Relaxed crystal structures

Sc5SbTe5 (C2/m), relaxed in r2SCAN+rVV10:
{"group": "C2/m", "cell": {"a": 13.011, "b": 5.853, "c": 8.223, "beta": 108.33}, "sites": [["Sc", "2a", 0, 0, 0], ["Sc", "4i", 0.3366, 0, 0.1689], ["Sc", "4i", 0.3376, 0, 0.6685], ["Sb", "2b", 0, 0.5, 0], ["Te", "2d", 0, 0.5, 0.5], ["Te", "4i", 0.1654, 0, 0.3364], ["Te", "4i", 0.1667, 0, 0.8306]]}

Mg5Pd5Sb (P3m1), relaxed in r2SCAN+rVV10:
{"group": "P3m1", "cell": {"a": 4.442, "c": 10.892}, "sites": [["Sb", "1a", 0, 0, 0], ["Pd", "1b", "1/3", "2/3", 0.0923], ["Mg", "1c", "2/3", "1/3", 0.1678], ["Pd", "1a", 0, 0, 0.2573], ["Mg", "1b", "1/3", "2/3", 0.3419], ["Pd", "1c", "2/3", "1/3", 0.4199], ["Mg", "1a", 0, 0, 0.5051], ["Pd", "1b", "1/3", "2/3", 0.5943], ["Mg", "1c", "2/3", "1/3", 0.6732], ["Pd", "1a", 0, 0, 0.7503], ["Mg", "1b", "1/3", "2/3", 0.8449]]}

Pd5Cd5Sb (I4mm), relaxed in r2SCAN+rVV10:
{"group": "I4mm", "cell": {"a": 3.255, "c": 36.904}, "sites": [["Sb", "2a", 0, 0, 0], ["Pd", "2a", 0, 0, 0.5429], ["Cd", "2a", 0, 0, 0.0889], ["Pd", "2a", 0, 0, 0.6315], ["Cd", "2a", 0, 0, 0.1739], ["Pd", "2a", 0, 0, 0.7163], ["Cd", "2a", 0, 0, 0.2588], ["Pd", "2a", 0, 0, 0.8011], ["Cd", "2a", 0, 0, 0.3438], ["Pd", "2a", 0, 0, 0.8868], ["Cd", "2a", 0, 0, 0.4296]]}

Mg5Pt5Sb (P3m1), relaxed in r2SCAN+rVV10:
{"group": "P3m1", "cell": {"a": 4.427, "c": 10.859}, "sites": [["Sb", "1a", 0, 0, 0], ["Pt", "1b", "1/3", "2/3", 0.09], ["Mg", "1c", "2/3", "1/3", 0.1728], ["Pt", "1a", 0, 0, 0.2599], ["Mg", "1b", "1/3", "2/3", 0.3427], ["Pt", "1c", "2/3", "1/3", 0.4232], ["Mg", "1a", 0, 0, 0.5066], ["Pt", "1b", "1/3", "2/3", 0.5926], ["Mg", "1c", "2/3", "1/3", 0.6758], ["Pt", "1a", 0, 0, 0.7532], ["Mg", "1b", "1/3", "2/3", 0.8415]]}

MgPt (Pm-3m), no spin, relaxed in r2SCAN+rVV10:
{"group": "Pm-3m", "cell": {"a": 3.125}, "sites": [["Pt", "1a", 0, 0, 0], ["Mg", "1b", 0.5, 0.5, 0.5]]}

Rh5Ga5Sb (P3m1), relaxed in r2SCAN+rVV10:
{"group": "P3m1", "cell": {"a": 4.224, "c": 10.614}, "sites": [["Sb", "1a", 0, 0, 0], ["Rh", "1b", "1/3", "2/3", 0.1066], ["Ga", "1c", "2/3", "1/3", 0.1866], ["Rh", "1a", 0, 0, 0.2728], ["Ga", "1b", "1/3", "2/3", 0.3508], ["Rh", "1c", "2/3", "1/3", 0.4337], ["Ga", "1a", 0, 0, 0.5133], ["Rh", "1b", "1/3", "2/3", 0.5921], ["Ga", "1c", "2/3", "1/3", 0.6855], ["Rh", "1a", 0, 0, 0.7512], ["Ga", "1b", "1/3", "2/3", 0.8415]]}

Li5Au5Sb (P3m1), relaxed in r2SCAN+rVV10:
{"group": "P3m1", "cell": {"a": 4.391, "c": 10.79}, "sites": [["Sb", "1a", 0, 0, 0], ["Au", "1b", "1/3", "2/3", 0.0965], ["Li", "1c", "2/3", "1/3", 0.1691], ["Au", "1a", 0, 0, 0.2709], ["Li", "1b", "1/3", "2/3", 0.3494], ["Au", "1c", "2/3", "1/3", 0.4201], ["Li", "1a", 0, 0, 0.5068], ["Au", "1b", "1/3", "2/3", 0.5997], ["Li", "1c", "2/3", "1/3", 0.6731], ["Au", "1a", 0, 0, 0.743], ["Li", "1b", "1/3", "2/3", 0.8487]]}

LiAu (Pm-3m), no spin, relaxed in r2SCAN+rVV10:
{"group": "Pm-3m", "cell": {"a": 3.071}, "sites": [["Au", "1a", 0, 0, 0], ["Li", "1b", 0.5, 0.5, 0.5]]}

Mg5Ag5Sb (P3m1), relaxed in r2SCAN+rVV10:
{"group": "P3m1", "cell": {"a": 4.643, "c": 11.358}, "sites": [["Sb", "1a", 0, 0, 0], ["Ag", "1b", "1/3", "2/3", 0.1069], ["Mg", "1c", "2/3", "1/3", 0.1815], ["Ag", "1a", 0, 0, 0.2662], ["Mg", "1b", "1/3", "2/3", 0.3577], ["Ag", "1c", "2/3", "1/3", 0.4295], ["Mg", "1a", 0, 0, 0.5122], ["Ag", "1b", "1/3", "2/3", 0.6111], ["Mg", "1c", "2/3", "1/3", 0.6784], ["Ag", "1a", 0, 0, 0.7519], ["Mg", "1b", "1/3", "2/3", 0.8561]]}

Pd5Zn5Sb (P3m1), relaxed in r2SCAN+rVV10:
{"group": "P3m1", "cell": {"a": 4.277, "c": 10.592}, "sites": [["Sb", "1a", 0, 0, 0], ["Pd", "1b", "1/3", "2/3", 0.1003], ["Zn", "1c", "2/3", "1/3", 0.185], ["Pd", "1a", 0, 0, 0.2683], ["Zn", "1b", "1/3", "2/3", 0.3495], ["Pd", "1c", "2/3", "1/3", 0.4315], ["Zn", "1a", 0, 0, 0.5109], ["Pd", "1b", "1/3", "2/3", 0.5967], ["Zn", "1c", "2/3", "1/3", 0.6834], ["Pd", "1a", 0, 0, 0.7506], ["Zn", "1b", "1/3", "2/3", 0.8438]]}

Mg5Ni5Sb (P3m1), relaxed in r2SCAN:
{"group": "P3m1", "cell": {"a": 4.276, "c": 10.385}, "sites": [["Sb", "1a", 0, 0, 0], ["Ni", "1b", "1/3", "2/3", 0.0916], ["Mg", "1c", "2/3", "1/3", 0.1681], ["Ni", "1a", 0, 0, 0.2504], ["Mg", "1b", "1/3", "2/3", 0.3401], ["Ni", "1c", "2/3", "1/3", 0.418], ["Mg", "1a", 0, 0, 0.5027], ["Ni", "1b", "1/3", "2/3", 0.5937], ["Mg", "1c", "2/3", "1/3", 0.6715], ["Ni", "1a", 0, 0, 0.7493], ["Mg", "1b", "1/3", "2/3", 0.8416]]}

Mg5Pd5Sb (Pmm2), relaxed in r2SCAN+rVV10:
{"group": "Pmm2", "cell": {"a": 4.474, "b": 4.439, "c": 9.476}, "sites": [["Sb", "1a", 0, 0, 0.003], ["Mg", "1d", 0.5, 0.5, -0.0011], ["Pd", "1c", 0.5, 0, 0.165], ["Mg", "1a", 0, 0, 0.325], ["Mg", "1d", 0.5, 0.5, 0.3284], ["Pd", "1b", 0, 0.5, 0.498], ["Pd", "1c", 0.5, 0, 0.4889], ["Mg", "1a", 0, 0, 0.6585], ["Mg", "1d", 0.5, 0.5, 0.6594], ["Pd", "1b", 0, 0.5, 0.8314], ["Pd", "1c", 0.5, 0, 0.8226]]}

Ti5Ru5Sb (P3m1), relaxed in r2SCAN+rVV10:
{"group": "P3m1", "cell": {"a": 4.289, "c": 10.75}, "sites": [["Sb", "1a", 0, 0, 0], ["Ru", "1b", "1/3", "2/3", 0.1041], ["Ti", "1c", "2/3", "1/3", 0.1681], ["Ru", "1a", 0, 0, 0.2669], ["Ti", "1b", "1/3", "2/3", 0.3443], ["Ru", "1c", "2/3", "1/3", 0.4264], ["Ti", "1a", 0, 0, 0.5073], ["Ru", "1b", "1/3", "2/3", 0.593], ["Ti", "1c", "2/3", "1/3", 0.6771], ["Ru", "1a", 0, 0, 0.7536], ["Ti", "1b", "1/3", "2/3", 0.8477]]}

Mg5Pd5Sb (R3m), relaxed in r2SCAN+rVV10:
{"group": "R3m", "cell": {"a": 4.49, "c": 31.341}, "sites": [["Sb", "3a", 0, 0, 0], ["Pd", "3a", 0, 0, 0.087], ["Mg", "3a", 0, 0, 0.1729], ["Pd", "3a", 0, 0, 0.2576], ["Pd", "3a", 0, 0, 0.3542], ["Mg", "3a", 0, 0, 0.4474], ["Pd", "3a", 0, 0, 0.5357], ["Mg", "3a", 0, 0, 0.6204], ["Mg", "3a", 0, 0, 0.7249], ["Pd", "3a", 0, 0, 0.8104], ["Mg", "3a", 0, 0, 0.8969]]}

Mg5Pd5Sb (P3m1), relaxed in r2SCAN+rVV10:
{"group": "P3m1", "cell": {"a": 4.449, "c": 21.722}, "sites": [["Sb", "1a", 0, 0, 0], ["Pd", "1b", "1/3", "2/3", 0.0432], ["Mg", "1c", "2/3", "1/3", 0.083], ["Sb", "1b", "1/3", "2/3", 0.1667], ["Pd", "1c", "2/3", "1/3", 0.2101], ["Mg", "1a", 0, 0, 0.2487], ["Pd", "1b", "1/3", "2/3", 0.2937], ["Mg", "1c", "2/3", "1/3", 0.3352], ["Pd", "1a", 0, 0, 0.3755], ["Mg", "1b", "1/3", "2/3", 0.4181], ["Pd", "1c", "2/3", "1/3", 0.4605], ["Mg", "1a", 0, 0, 0.5016], ["Pd", "1b", "1/3", "2/3", 0.5434], ["Mg", "1c", "2/3", "1/3", 0.5852], ["Pd", "1a", 0, 0, 0.6271], ["Mg", "1b", "1/3", "2/3", 0.6688], ["Pd", "1c", "2/3", "1/3", 0.7102], ["Mg", "1a", 0, 0, 0.7517], ["Pd", "1b", "1/3", "2/3", 0.7949], ["Mg", "1c", "2/3", "1/3", 0.8365], ["Pd", "1a", 0, 0, 0.8748], ["Mg", "1b", "1/3", "2/3", 0.9214]]}

MgPd (Pm-3m), no spin, relaxed in r2SCAN+rVV10:
{"group": "Pm-3m", "cell": {"a": 3.143}, "sites": [["Pd", "1a", 0, 0, 0], ["Mg", "1b", 0.5, 0.5, 0.5]]}
